Relaxed point defects in WRu7 (P-6m2)

Each is one defect in a periodic cell, named by the atoms that it adds and removes. Nearby atoms may have rearranged, and its site needn't be the most stable one. Unless it was free, the lattice is the bulk crystal's, which may come from another functional.

One interstitial H atom (HRu42W6), relaxed in r2SCAN with the lattice free:
49
Lattice="0 0 -8.609 0 -9.4304 0 -8.1669 4.7152 0" pbc="T T T"
W -0.008 -9.422 -8.597
Ru -4.117 -7.052 -8.601
Ru -1.343 -7.054 -8.601
Ru -5.451 -4.74 -8.601
W -2.733 -4.712 -8.597
Ru -0.008 -4.748 -8.599
Ru -6.84 -2.339 -8.601
Ru -4.066 -2.337 -8.601
Ru -1.401 -2.334 -8.599
W -5.45 0.003 -8.597
Ru -2.732 -0.025 -8.601
Ru -6.782 2.381 -8.599
Ru -5.449 -6.28 -6.454
Ru -0.008 -6.287 -6.454
Ru -1.354 -3.916 -6.456
Ru -2.734 -1.565 -6.454
Ru -0.008 -1.585 -6.456
Ru -6.829 0.799 -6.456
Ru -2.731 -6.306 -6.447
Ru -6.794 -3.913 -6.447
Ru -4.112 -3.913 -6.447
Ru -5.452 -1.59 -6.447
Ru -4.071 0.802 -6.447
Ru -1.389 0.802 -6.447
W -0.008 -9.416 -4.301
Ru -4.116 -7.051 -4.295
Ru -1.342 -7.055 -4.295
Ru -0.008 -4.768 -4.312
Ru -5.45 -4.741 -4.295
W -2.739 -4.715 -4.301
Ru -6.841 -2.34 -4.295
Ru -4.067 -2.336 -4.295
Ru -1.419 -2.324 -4.312
W -5.444 0 -4.301
Ru -2.733 -0.025 -4.295
Ru -6.764 2.391 -4.312
H -0.008 -3.139 -3.295
Ru -1.388 -8.628 -2.146
Ru -5.443 -6.277 -2.142
Ru -2.731 -6.305 -2.146
Ru -0.008 -6.293 -2.142
Ru -6.795 -3.913 -2.146
Ru -4.111 -3.914 -2.146
Ru -1.373 -3.927 -2.125
Ru -5.452 -1.589 -2.146
Ru -2.74 -1.562 -2.142
Ru -0.008 -1.563 -2.125
Ru -6.81 0.788 -2.125
Ru -4.072 0.801 -2.146
